Relaxed structures from a DFT study of interstitial O in amorphous In-Ga oxide (In:Ga = 1:5)

They can include metastable forms and reference structures, such as a clean host or a free molecule. Learned potentials proposed many of the starting structures, and made any amorphous part.

A periodic cell (Ga60In12O109), relaxed in r2SCAN:
181
Lattice="12.9709 0 0 0 12.9709 0 0 0 12.9709" pbc="T T T"
O 8.411 0.278 0.046
O 5.847 1.759 0.043
O 7.536 8.232 0.135
O 5.851 10.951 0.08
Ga 0.14 3.091 0.213
O 9.205 10.686 0.227
Ga 6.547 12.824 0.174
O 12.84 6.241 0.304
Ga 11.879 7.801 0.329
Ga 4 1.248 0.361
O 6.129 5.216 0.36
O 2.45 7.557 0.375
O 12.816 9.391 0.351
Ga 4.611 6.303 0.488
Ga 9.106 1.956 0.586
O 1.612 4.155 0.59
O 0.086 11.887 0.598
O 10.223 5.458 0.655
O 2.913 12.834 0.701
Ga 1.187 0.37 0.795
O 8.024 3.373 1.031
In 5.977 3.37 1.505
O 11.94 3.661 1.518
Ga 5.012 10.986 1.72
O 3.759 5.05 1.812
O 5.497 12.786 1.814
O 0.602 1.76 1.872
O 3.874 2.345 1.897
Ga 11.895 5.516 1.874
Ga 0.061 10.503 1.955
Ga 9.601 10.713 2.013
Ga 2.491 3.577 2.135
O 5.006 7.42 2.079
O 11.315 7.485 2.102
O 9.95 1.78 2.227
In 8.938 4.841 2.179
In 7.018 8.291 2.231
In 2.801 8.209 2.34
O 3.499 10.208 2.46
Ga 11.829 2.131 2.607
O 11.314 10.72 2.677
O 4.827 4.774 2.793
O 8.306 6.727 2.772
O 8.941 9.214 2.813
O 6.303 10.199 2.816
O 0.926 9.054 2.852
O 0.411 6.061 3.01
O 8.738 12.061 2.993
O 1.031 11.738 3.079
O 6.398 2.292 3.236
O 11.549 0.418 3.453
In 4.897 0.939 3.509
O 10.653 5.261 3.451
Ga 9.859 7.663 3.503
Ga 12.782 7.749 3.588
Ga 9.706 0.539 3.721
Ga 4.872 6.44 3.804
Ga 2.589 11.096 3.831
O 2.011 3.926 3.888
O 3.078 6.886 3.9
Ga 7.3 11.269 3.927
O 7.799 4.511 4.005
Ga 0.153 12.924 4.197
O 12.084 2.848 4.32
O 3.584 12.528 4.368
Ga 1.622 5.74 4.494
O 6.329 7.513 4.534
O 11.324 8.439 4.468
O 1.349 1.24 4.585
Ga 7.333 2.902 4.657
O 6.365 12.678 4.699
In 11.016 10.456 4.76
O 8.797 1.712 4.86
Ga 11.301 4.388 4.905
Ga 7.621 6.14 4.875
O 3.958 2.143 5.043
Ga 0.843 2.954 5.115
O 9.182 7.103 5.241
O 0.744 7.26 5.224
O 5.122 5.301 5.314
O 7.83 10.269 5.372
O 2.197 10.326 5.479
O 12.445 11.817 5.542
Ga 3.954 3.865 5.589
O 9.787 12.342 5.581
Ga 2.877 0.734 5.714
O 0.028 4.779 5.652
O 2.604 5.152 6.138
O 6.729 2.294 6.342
In 6.663 8.826 6.347
Ga 8.099 0.955 6.41
Ga 5.734 12.17 6.363
O 10.353 4.264 6.528
Ga 1.416 8.295 6.533
O 5.204 10.397 6.471
O 10.283 9.887 6.609
O 7.791 5.537 6.653
O 3.249 8.209 6.723
O 1.591 2.611 6.843
O 12.968 9.45 6.817
Ga 3.49 10.036 6.849
O 1.695 12.799 6.786
Ga 9.579 6.114 6.874
Ga 8.758 10.988 6.92
Ga 0.848 11.155 6.87
Ga 11.141 12.674 6.88
O 4.307 0.121 7.029
O 11.689 1.487 7.031
In 4.208 6.373 7.027
O 11.326 6.818 7.023
Ga 12.866 5.835 7.181
O 7.379 12.443 7.24
Ga 11.386 8.627 7.334
O 4.393 3.756 7.449
Ga 10.498 2.757 7.624
O 5.88 7.432 7.659
O 9.044 1.562 7.876
Ga 5.903 2.862 7.945
In 0.617 1.084 8.047
O 0.939 7.167 7.987
O 7.782 9.773 7.978
O 2.192 10.4 8.103
O 12.54 12.038 8.078
In 2.301 4.08 8.171
O 9.905 11.968 8.252
O 0.104 4.631 8.565
In 7.182 6.111 8.612
O 9.168 6.755 8.643
O 7.158 3.96 8.798
Ga 3.964 0.236 8.856
O 3.31 5.848 8.858
O 5.266 1.565 9.163
O 11.168 8.846 9.176
Ga 8.906 0.284 9.372
O 2.316 0.839 9.364
O 10.329 3.18 9.441
Ga 2.024 6.976 9.486
In 11.538 10.918 9.468
Ga 7.696 10.098 9.739
O 4.03 11.554 9.683
O 12.888 1.816 9.848
Ga 8.5 3.249 9.86
Ga 2.419 10.476 9.987
Ga 10.143 7.53 10.101
O 2.234 3.596 10.191
O 2.614 8.521 10.238
O 7.788 1.615 10.323
Ga 12.623 5.113 10.291
O 8.324 11.709 10.412
O 0.633 10.799 10.504
O 10.318 0.468 10.632
O 10.947 5.865 10.623
O 6.616 6.499 10.621
O 6.092 9.703 10.583
O 8.582 8.71 10.651
Ga 1.672 1.869 10.764
Ga 11.306 2.09 10.758
Ga 5.979 1.703 10.921
O 1.038 6.21 10.868
O 5.554 3.627 11.023
Ga 3.712 3.871 11.283
O 8.503 4.48 11.252
Ga 4.99 11.114 11.308
O 5.705 12.871 11.43
Ga 6.492 8.128 11.532
O 11.057 11.054 11.455
O 12.251 3.83 11.59
Ga 6.756 4.947 11.627
O 3.374 2.1 11.826
O 3.298 10.381 11.822
Ga 9.515 12.114 11.854
Ga 10.314 4.615 12.018
Ga 3.257 8.562 11.972
O 3.453 5.464 12.15
O 10.581 8.073 12.052
Ga 12.774 10.796 12.12
O 0.669 1.507 12.307
O 10.229 2.642 12.261
O 4.88 7.828 12.366
Ga 9.074 8.992 12.457
Ga 1.619 5.91 12.679

A periodic cell (Ga60In12O109), relaxed in HSE06:
181
Lattice="12.9709 0 0 0 12.9709 0 0 0 12.9709" pbc="T T T"
O 8.4 0.282 0.042
O 5.836 1.767 0.048
O 7.532 8.248 0.121
O 5.836 10.976 0.081
Ga 0.144 3.075 0.238
O 9.23 10.69 0.223
Ga 6.534 12.839 0.176
O 6.123 5.194 0.337
O 12.844 6.244 0.317
Ga 11.858 7.784 0.333
Ga 3.987 1.277 0.36
O 2.466 7.555 0.379
O 12.772 9.383 0.355
Ga 4.624 6.3 0.482
Ga 9.11 1.951 0.592
O 1.605 4.157 0.619
O 0.112 11.859 0.586
O 10.222 5.448 0.659
O 2.912 12.862 0.706
Ga 1.179 0.361 0.774
O 8.039 3.362 1.08
In 5.993 3.365 1.506
O 11.938 3.654 1.528
Ga 5.021 10.993 1.728
O 0.54 1.716 1.847
O 3.795 5.07 1.828
O 5.502 12.789 1.827
O 3.875 2.367 1.897
Ga 11.899 5.504 1.883
Ga 0.05 10.497 1.954
Ga 9.603 10.711 2.014
Ga 2.529 3.625 2.143
O 5.025 7.422 2.071
O 11.308 7.467 2.106
O 9.961 1.729 2.218
In 8.945 4.853 2.187
In 7.026 8.286 2.212
In 2.813 8.218 2.336
O 3.511 10.21 2.473
Ga 11.815 2.12 2.618
O 11.31 10.736 2.685
O 4.854 4.798 2.77
O 8.3 6.727 2.776
O 0.932 9.045 2.821
O 8.944 9.199 2.779
O 6.316 10.188 2.799
O 0.403 6.059 3.023
O 8.734 12.041 3.004
O 1.017 11.723 3.092
O 6.368 2.312 3.253
O 10.656 5.235 3.446
O 11.54 0.43 3.51
In 4.893 0.941 3.512
Ga 9.868 7.674 3.492
Ga 12.791 7.752 3.581
Ga 9.7 0.516 3.729
Ga 4.882 6.448 3.807
Ga 2.585 11.101 3.828
O 2.02 3.939 3.889
O 3.087 6.889 3.878
Ga 7.292 11.255 3.927
O 7.815 4.508 4.015
Ga 0.156 12.923 4.205
O 12.1 2.861 4.321
O 11.336 8.466 4.44
O 3.568 12.542 4.351
Ga 1.624 5.753 4.5
O 6.338 7.503 4.549
O 1.345 1.243 4.592
Ga 7.334 2.903 4.654
O 6.335 12.651 4.686
In 11.041 10.467 4.771
O 8.77 1.679 4.856
Ga 11.312 4.392 4.907
Ga 7.648 6.15 4.863
O 3.949 2.144 5.053
Ga 0.851 2.961 5.112
O 9.222 7.079 5.219
O 0.761 7.283 5.206
O 5.093 5.309 5.319
O 7.815 10.256 5.373
O 2.202 10.343 5.481
Ga 3.945 3.867 5.599
O 12.459 11.814 5.555
O 9.805 12.309 5.582
Ga 2.875 0.727 5.708
O 0.027 4.799 5.656
O 2.597 5.155 6.141
O 6.732 2.313 6.348
Ga 8.082 0.97 6.426
In 6.648 8.83 6.357
Ga 5.732 12.157 6.359
O 10.368 4.263 6.532
Ga 1.407 8.286 6.544
O 5.197 10.389 6.478
O 7.809 5.566 6.649
O 10.286 9.874 6.601
O 3.238 8.207 6.72
O 0.006 9.453 6.838
Ga 3.483 10.03 6.842
O 1.691 12.813 6.792
O 1.565 2.631 6.851
Ga 9.593 6.118 6.87
Ga 8.766 10.984 6.905
Ga 0.858 11.161 6.881
Ga 11.145 12.666 6.887
O 4.304 0.101 7.026
O 11.683 1.477 7.046
In 4.197 6.378 7.024
O 11.332 6.827 7.029
Ga 12.854 5.824 7.199
O 7.381 12.44 7.213
Ga 11.391 8.632 7.342
O 4.384 3.757 7.452
Ga 10.5 2.755 7.627
O 5.88 7.417 7.646
O 9.05 1.557 7.874
Ga 5.895 2.875 7.949
In 0.613 1.092 8.046
O 0.933 7.158 7.988
O 7.776 9.785 7.972
O 2.204 10.406 8.105
O 12.543 12.034 8.085
In 2.298 4.085 8.167
O 9.912 11.964 8.252
O 0.105 4.64 8.585
In 7.195 6.12 8.599
O 9.177 6.754 8.645
Ga 3.954 0.237 8.848
O 7.159 3.974 8.791
O 3.295 5.854 8.843
O 5.26 1.565 9.15
O 11.169 8.85 9.18
Ga 8.92 0.285 9.372
O 2.313 0.854 9.355
O 10.321 3.174 9.439
Ga 2.011 6.968 9.49
In 11.55 10.911 9.466
Ga 7.699 10.106 9.733
O 4.015 11.568 9.699
O 12.883 1.813 9.847
Ga 8.494 3.25 9.857
Ga 2.419 10.466 9.991
Ga 10.145 7.529 10.104
O 2.246 3.595 10.176
O 2.604 8.509 10.241
O 7.778 1.617 10.3
Ga 12.619 5.107 10.311
O 8.329 11.715 10.405
O 0.633 10.773 10.51
O 10.306 0.483 10.643
O 10.944 5.86 10.635
O 6.635 6.503 10.608
O 8.587 8.723 10.644
O 6.101 9.715 10.587
Ga 1.671 1.879 10.755
Ga 11.305 2.098 10.76
Ga 5.976 1.7 10.904
O 1.039 6.199 10.878
O 5.549 3.623 11.006
Ga 3.711 3.873 11.276
O 8.494 4.464 11.258
Ga 4.987 11.123 11.309
O 11.062 11.077 11.438
O 5.7 12.883 11.432
Ga 6.494 8.13 11.519
O 12.25 3.821 11.603
Ga 6.748 4.946 11.604
O 3.368 2.114 11.823
O 3.308 10.362 11.813
Ga 9.509 12.121 11.849
Ga 10.306 4.609 12.025
Ga 3.264 8.548 11.965
O 10.565 8.066 12.055
Ga 12.762 10.775 12.117
O 3.446 5.449 12.166
O 0.684 1.514 12.3
O 10.223 2.644 12.264
O 4.883 7.806 12.341
Ga 9.07 9.004 12.447
Ga 1.618 5.909 12.691

A periodic cell (Ga60In12O109, charge -1, net moment 1 μB), relaxed in r2SCAN:
181
Lattice="12.9709 0 0 0 12.9709 0 0 0 12.9709" pbc="T T T"
O 8.413 0.254 0.033
O 5.849 1.742 0.059
O 7.491 8.241 0.121
O 5.802 10.967 0.057
O 9.192 10.648 0.202
Ga 6.544 12.819 0.175
Ga 3.992 1.256 0.346
Ga 0.244 2.957 0.342
O 2.007 8.477 0.278
O 6.168 5.27 0.369
O 12.859 6.177 0.359
Ga 11.819 7.689 0.357
O 12.488 9.389 0.417
O 0.181 11.76 0.549
Ga 9.067 1.951 0.553
Ga 4.542 6.231 0.612
O 10.235 5.421 0.683
Ga 1.229 0.253 0.812
O 1.711 4.038 0.752
O 2.986 12.81 0.8
O 7.988 3.359 1.036
O 2.708 6.593 1.123
In 5.92 3.42 1.492
O 11.974 3.628 1.548
Ga 5.001 10.99 1.717
O 0.389 1.552 1.806
O 3.884 2.31 1.897
Ga 11.91 5.46 1.933
O 5.599 12.753 1.865
Ga 12.959 10.469 1.965
Ga 9.57 10.69 1.988
O 5.099 7.403 2.117
O 9.912 1.751 2.193
Ga 2.818 3.806 2.236
In 8.924 4.816 2.189
O 11.297 7.421 2.155
O 4.387 4.87 2.268
In 2.711 8.273 2.34
In 7.023 8.273 2.251
O 3.498 10.228 2.491
Ga 11.76 2.101 2.624
O 11.26 10.785 2.695
O 8.31 6.71 2.774
O 8.944 9.194 2.819
O 6.298 10.183 2.803
O 0.838 9.074 2.92
O 8.707 12.037 2.984
O 0.352 6.026 3.13
O 0.98 11.754 3.067
O 6.311 2.392 3.258
In 4.895 0.934 3.485
O 10.63 5.21 3.476
Ga 9.847 7.628 3.519
O 11.463 0.449 3.574
Ga 4.772 6.333 3.649
Ga 9.628 0.541 3.685
Ga 12.745 7.736 3.654
Ga 2.548 11.119 3.815
O 3.054 6.947 3.947
Ga 7.261 11.266 3.918
O 2.136 3.975 3.976
O 7.81 4.51 4.021
Ga 0.109 12.93 4.205
O 12.115 2.874 4.306
O 3.574 12.529 4.339
O 1.33 1.254 4.535
O 11.282 8.448 4.503
Ga 1.627 5.795 4.552
O 6.296 7.477 4.574
Ga 7.293 2.92 4.676
O 6.368 12.692 4.704
O 8.749 1.709 4.826
In 10.92 10.467 4.751
Ga 11.315 4.385 4.935
Ga 7.584 6.135 4.884
O 3.956 2.111 5.037
Ga 0.855 2.96 5.109
O 5.066 5.195 5.097
O 9.169 7.067 5.259
O 0.712 7.272 5.301
O 7.825 10.269 5.358
Ga 3.869 3.845 5.528
O 2.167 10.344 5.461
O 12.388 11.791 5.536
O 9.704 12.353 5.646
Ga 2.857 0.723 5.677
O 0.032 4.755 5.718
O 2.599 5.199 6.189
O 6.741 2.272 6.349
In 6.637 8.807 6.298
Ga 8.109 0.905 6.383
O 5.183 10.387 6.408
Ga 5.716 12.163 6.356
O 10.336 4.233 6.539
Ga 1.392 8.259 6.647
O 10.259 9.881 6.623
O 7.75 5.518 6.662
O 1.633 12.81 6.714
O 1.627 2.606 6.832
O 3.224 8.21 6.782
Ga 3.47 10.039 6.805
Ga 0.818 11.148 6.831
Ga 9.553 6.063 6.882
O 12.956 9.431 6.889
Ga 8.723 10.98 6.936
Ga 11.117 12.659 6.899
O 4.279 0.119 6.985
O 11.688 1.473 7.033
In 4.22 6.357 6.983
O 11.31 6.774 7.026
Ga 12.849 5.8 7.259
Ga 11.353 8.59 7.306
O 7.343 12.43 7.258
O 4.432 3.819 7.382
Ga 10.483 2.728 7.633
O 5.867 7.406 7.635
O 9.047 1.521 7.857
Ga 5.917 2.889 7.917
In 0.616 1.075 8.037
O 7.74 9.745 7.963
O 0.928 7.122 8.083
O 2.184 10.447 8.063
O 12.535 12.029 8.075
In 2.326 4.093 8.161
O 9.899 11.937 8.275
O 0.134 4.584 8.623
In 7.163 6.115 8.633
O 9.174 6.67 8.674
Ga 3.994 0.242 8.812
O 7.176 3.964 8.795
O 3.348 5.838 8.868
O 5.252 1.604 9.134
O 11.17 8.778 9.16
O 2.312 0.74 9.342
Ga 8.905 0.27 9.379
O 10.334 3.149 9.448
In 11.558 10.847 9.434
O 4.148 11.534 9.537
Ga 2.082 6.953 9.557
Ga 7.698 10.05 9.735
O 12.903 1.755 9.87
Ga 8.506 3.261 9.883
Ga 2.441 10.503 9.918
O 2.283 3.515 10.148
Ga 10.163 7.467 10.113
O 2.684 8.547 10.183
O 7.795 1.617 10.312
Ga 12.711 5.043 10.377
O 8.301 11.687 10.402
O 0.62 10.69 10.487
O 11.02 5.795 10.646
O 6.577 6.519 10.636
O 8.64 8.706 10.607
O 6.094 9.667 10.598
O 10.309 0.463 10.651
Ga 1.714 1.8 10.739
Ga 11.322 2.078 10.772
Ga 5.984 1.7 10.903
O 5.624 3.611 11.018
O 1.131 6.144 10.957
Ga 3.773 3.8 11.218
Ga 5.033 11.155 11.221
O 8.519 4.516 11.251
O 11.043 11.02 11.412
O 5.762 12.875 11.394
Ga 6.769 4.973 11.647
Ga 6.359 8.106 11.601
O 3.482 2.001 11.723
O 12.34 3.739 11.663
O 3.315 10.537 11.681
Ga 9.508 12.078 11.832
Ga 3.246 8.725 11.946
Ga 10.342 4.598 12.041
O 10.514 7.937 12.067
Ga 12.742 10.682 12.099
O 10.204 2.65 12.243
O 3.516 5.294 12.18
O 0.837 1.446 12.328
O 4.74 7.804 12.424
Ga 9.047 8.952 12.418
Ga 1.663 5.756 12.793

A periodic cell (Ga60In12O109, charge -1, net moment 1 μB), relaxed in HSE06:
181
Lattice="12.9709 0 0 0 12.9709 0 0 0 12.9709" pbc="T T T"
O 8.404 0.264 0.03
O 5.836 1.75 0.063
O 7.494 8.255 0.109
O 5.796 10.992 0.056
O 9.216 10.655 0.201
Ga 6.534 12.835 0.177
Ga 3.983 1.265 0.35
Ga 0.242 2.956 0.348
O 6.157 5.241 0.349
O 2.038 8.533 0.284
O 12.857 6.184 0.367
Ga 11.805 7.684 0.365
O 12.462 9.388 0.424
Ga 9.075 1.95 0.568
Ga 4.541 6.218 0.614
O 0.194 11.744 0.552
O 10.231 5.407 0.686
Ga 1.219 0.254 0.793
O 1.698 4.045 0.772
O 2.973 12.823 0.786
O 7.998 3.345 1.091
O 2.711 6.645 1.082
In 5.922 3.413 1.491
O 11.974 3.618 1.55
Ga 5.01 10.993 1.72
O 0.377 1.537 1.8
O 3.879 2.311 1.901
Ga 11.909 5.448 1.934
O 5.584 12.76 1.865
Ga 12.95 10.466 1.969
Ga 9.575 10.691 1.993
O 5.126 7.381 2.116
O 9.931 1.707 2.19
Ga 2.823 3.808 2.24
In 8.927 4.826 2.199
O 11.289 7.403 2.158
In 7.031 8.267 2.23
O 4.386 4.87 2.253
In 2.709 8.278 2.347
O 3.514 10.221 2.508
Ga 11.764 2.095 2.634
O 11.258 10.794 2.71
O 8.306 6.71 2.778
O 8.943 9.182 2.783
O 6.313 10.175 2.782
O 0.835 9.063 2.901
O 8.706 12.025 2.99
O 0.345 6.022 3.135
O 0.976 11.737 3.082
O 6.278 2.411 3.272
In 4.888 0.937 3.487
O 10.635 5.172 3.465
Ga 9.849 7.644 3.508
O 11.471 0.459 3.608
Ga 4.777 6.33 3.646
Ga 12.745 7.732 3.647
Ga 9.637 0.515 3.696
Ga 2.552 11.12 3.815
O 3.055 6.94 3.922
Ga 7.26 11.252 3.915
O 2.138 3.978 3.978
O 7.82 4.508 4.033
Ga 0.119 12.927 4.208
O 12.133 2.879 4.31
O 3.561 12.541 4.327
Ga 1.628 5.798 4.55
O 11.288 8.469 4.475
O 1.329 1.25 4.558
O 6.308 7.471 4.596
Ga 7.295 2.917 4.666
O 6.337 12.664 4.685
O 8.723 1.671 4.822
In 10.963 10.474 4.771
Ga 11.325 4.383 4.934
Ga 7.607 6.143 4.881
O 3.946 2.112 5.049
Ga 0.865 2.963 5.113
O 5.048 5.202 5.097
O 9.21 7.04 5.237
O 0.722 7.283 5.285
O 7.808 10.258 5.359
Ga 3.864 3.848 5.533
O 2.177 10.358 5.467
O 12.415 11.793 5.55
O 9.744 12.312 5.63
Ga 2.861 0.713 5.678
O 0.031 4.769 5.72
O 2.597 5.202 6.188
In 6.622 8.808 6.307
Ga 5.717 12.148 6.346
Ga 8.086 0.932 6.402
O 6.743 2.297 6.353
O 5.178 10.378 6.423
O 10.354 4.233 6.543
Ga 1.387 8.254 6.644
O 10.262 9.863 6.619
O 7.775 5.545 6.665
O 1.647 12.817 6.738
O 1.602 2.625 6.847
O 3.217 8.204 6.769
Ga 3.466 10.029 6.806
Ga 0.833 11.153 6.844
Ga 9.571 6.071 6.88
O 12.965 9.435 6.893
Ga 8.733 10.973 6.918
Ga 11.123 12.653 6.903
O 4.288 0.107 6.982
O 11.687 1.463 7.05
In 4.21 6.358 6.986
O 11.32 6.787 7.04
O 7.352 12.427 7.222
Ga 12.845 5.798 7.266
Ga 11.365 8.599 7.327
O 4.425 3.826 7.383
Ga 10.49 2.727 7.634
O 5.866 7.388 7.625
O 9.056 1.52 7.854
Ga 5.907 2.904 7.92
In 0.616 1.08 8.04
O 7.736 9.758 7.957
O 0.924 7.124 8.079
O 2.193 10.439 8.071
O 12.539 12.023 8.082
In 2.321 4.098 8.161
O 9.906 11.937 8.27
O 0.136 4.604 8.638
In 7.18 6.125 8.622
O 9.184 6.682 8.675
Ga 3.984 0.244 8.803
O 7.173 3.977 8.792
O 3.327 5.844 8.855
O 5.247 1.605 9.121
O 11.18 8.792 9.175
O 2.311 0.754 9.34
Ga 8.922 0.271 9.376
O 10.326 3.146 9.444
In 11.573 10.853 9.444
O 4.138 11.549 9.546
Ga 2.064 6.948 9.56
Ga 7.706 10.058 9.728
O 12.898 1.753 9.868
Ga 8.5 3.261 9.877
Ga 2.442 10.494 9.926
O 2.295 3.509 10.135
Ga 10.165 7.476 10.119
O 2.672 8.535 10.191
O 7.789 1.617 10.284
Ga 12.7 5.047 10.391
O 8.31 11.693 10.394
O 0.624 10.681 10.502
O 6.597 6.52 10.625
O 8.651 8.723 10.604
O 6.109 9.677 10.602
O 10.301 0.478 10.659
Ga 1.708 1.807 10.736
O 11.009 5.796 10.657
Ga 11.32 2.087 10.773
Ga 5.985 1.697 10.882
O 5.614 3.602 11.001
O 1.128 6.137 10.965
Ga 3.767 3.792 11.222
Ga 5.039 11.165 11.217
O 8.503 4.497 11.256
O 11.054 11.05 11.405
O 5.759 12.888 11.396
Ga 6.754 4.967 11.626
Ga 6.368 8.106 11.59
O 3.464 2.008 11.734
O 12.334 3.734 11.662
O 3.336 10.519 11.668
Ga 9.504 12.089 11.831
Ga 3.271 8.713 11.937
Ga 10.325 4.594 12.044
O 10.505 7.937 12.073
Ga 12.735 10.675 12.107
O 10.197 2.653 12.247
O 3.508 5.271 12.197
O 0.828 1.456 12.324
O 4.754 7.781 12.405
Ga 9.049 8.967 12.414
Ga 1.661 5.752 12.805

A periodic cell (Ga60In12O109, charge -2), relaxed in r2SCAN:
181
Lattice="12.9709 0 0 0 12.9709 0 0 0 12.9709" pbc="T T T"
O 8.389 0.254 0.048
O 5.843 1.748 0.058
O 7.503 8.239 0.134
O 5.791 10.953 0.059
O 2.081 7.954 0.171
O 9.197 10.655 0.21
Ga 6.498 12.831 0.183
Ga 3.949 1.383 0.337
Ga 0.281 2.986 0.318
O 6.102 5.248 0.378
O 12.865 6.173 0.379
Ga 11.828 7.68 0.354
O 12.539 9.363 0.395
O 0.226 11.735 0.534
Ga 9.041 1.953 0.558
O 1.769 4.016 0.58
Ga 4.573 6.305 0.559
O 10.237 5.424 0.678
Ga 1.223 0.269 0.761
O 2.994 12.902 0.802
O 7.989 3.387 1.025
O 12 3.636 1.535
O 2.896 6.001 1.498
In 5.955 3.416 1.581
Ga 4.981 10.948 1.715
O 0.348 1.528 1.758
O 3.9 2.477 1.836
Ga 11.927 5.458 1.936
Ga 0.019 10.443 1.949
O 5.582 12.713 1.877
Ga 9.578 10.688 1.997
O 5.077 7.406 2.112
O 9.896 1.77 2.203
Ga 2.921 4.139 2.159
In 8.94 4.812 2.195
O 11.294 7.423 2.154
In 2.72 8.071 2.229
In 7.014 8.26 2.264
O 3.462 10.141 2.417
Ga 11.759 2.104 2.599
O 4.72 4.706 2.737
O 11.28 10.763 2.676
O 8.319 6.702 2.771
O 0.894 9.02 2.846
O 8.942 9.193 2.821
O 6.287 10.169 2.815
O 8.717 12.031 2.998
O 0.373 6.045 3.126
O 0.977 11.707 3.078
O 6.446 2.213 3.221
In 4.857 0.942 3.442
O 10.64 5.191 3.471
Ga 9.857 7.632 3.511
O 11.464 0.445 3.561
Ga 12.762 7.75 3.644
Ga 9.629 0.547 3.692
Ga 4.828 6.327 3.723
Ga 2.559 11.043 3.775
O 2.168 4.035 3.943
Ga 7.25 11.268 3.915
O 7.782 4.486 4.02
O 3.107 6.987 4.023
Ga 0.122 12.928 4.178
O 12.136 2.875 4.281
O 3.56 12.497 4.297
O 1.349 1.258 4.479
O 11.296 8.464 4.49
Ga 1.657 5.823 4.565
O 6.334 7.476 4.552
Ga 7.297 2.877 4.661
In 10.925 10.477 4.746
O 6.354 12.684 4.704
O 8.786 1.707 4.87
Ga 11.322 4.37 4.936
Ga 7.601 6.116 4.892
O 3.965 2.116 5.012
Ga 0.898 2.986 5.03
O 9.195 7.046 5.244
O 5.079 5.289 5.316
O 0.717 7.297 5.291
O 7.815 10.264 5.359
Ga 3.88 3.871 5.51
O 2.166 10.334 5.454
O 12.389 11.8 5.524
Ga 2.857 0.714 5.635
O 9.71 12.325 5.641
O 0.021 4.775 5.7
O 2.573 5.199 6.211
O 6.729 2.273 6.349
In 6.638 8.805 6.311
Ga 5.711 12.157 6.348
Ga 8.087 0.913 6.405
O 5.182 10.381 6.419
O 10.333 4.235 6.54
Ga 1.389 8.271 6.646
O 10.257 9.874 6.619
O 7.769 5.537 6.678
O 1.614 12.829 6.675
O 1.591 2.617 6.782
O 3.214 8.232 6.829
Ga 3.462 10.056 6.807
Ga 0.814 11.163 6.821
Ga 9.566 6.072 6.893
O 12.955 9.445 6.902
Ga 8.725 10.979 6.932
Ga 11.109 12.662 6.893
O 4.258 0.089 6.976
O 11.651 1.479 7.02
In 4.201 6.385 7.012
O 11.313 6.787 7.041
Ga 12.849 5.795 7.253
Ga 11.357 8.601 7.324
O 7.336 12.424 7.257
O 4.36 3.712 7.393
Ga 10.461 2.735 7.643
O 5.873 7.434 7.665
O 9.022 1.526 7.878
Ga 5.886 2.875 7.923
In 0.598 1.106 7.993
O 7.747 9.754 7.971
In 2.308 4.075 8.143
O 0.923 7.121 8.069
O 2.18 10.492 8.057
O 12.528 12.044 8.066
O 9.89 11.948 8.278
O 0.106 4.583 8.619
In 7.159 6.121 8.644
O 9.17 6.686 8.683
Ga 3.974 0.244 8.806
O 7.145 3.965 8.793
O 3.341 5.824 8.871
O 5.264 1.567 9.133
O 11.155 8.8 9.173
O 2.307 0.818 9.289
Ga 8.887 0.286 9.398
In 11.543 10.876 9.436
O 10.298 3.159 9.453
Ga 2.062 6.937 9.556
O 4.085 11.554 9.589
Ga 7.689 10.068 9.741
O 12.878 1.765 9.832
Ga 8.469 3.263 9.898
Ga 2.425 10.487 9.919
Ga 10.162 7.471 10.124
O 2.698 8.544 10.135
O 2.219 3.576 10.159
O 7.759 1.624 10.336
Ga 12.716 5.052 10.388
O 8.3 11.697 10.411
O 0.605 10.685 10.47
O 8.619 8.715 10.623
O 6.081 9.69 10.591
O 10.298 0.476 10.659
Ga 1.693 1.841 10.708
O 11.006 5.802 10.65
O 6.565 6.533 10.65
Ga 11.315 2.1 10.772
Ga 5.925 1.714 10.927
O 1.088 6.188 10.948
O 5.561 3.642 11.009
Ga 3.701 3.901 11.238
O 8.483 4.529 11.255
Ga 4.987 11.146 11.26
O 11.042 11.039 11.421
O 5.731 12.868 11.398
O 12.291 3.726 11.637
Ga 6.38 8.137 11.597
O 3.484 2.058 11.674
Ga 6.725 4.971 11.651
O 3.268 10.485 11.72
Ga 9.498 12.094 11.847
Ga 3.192 8.664 11.925
Ga 10.329 4.594 12.038
O 3.526 5.499 12.064
O 10.521 7.955 12.068
Ga 12.743 10.671 12.09
O 10.165 2.651 12.242
O 0.813 1.44 12.278
Ga 9.052 8.96 12.431
O 4.775 7.89 12.456
Ga 1.733 5.96 12.869
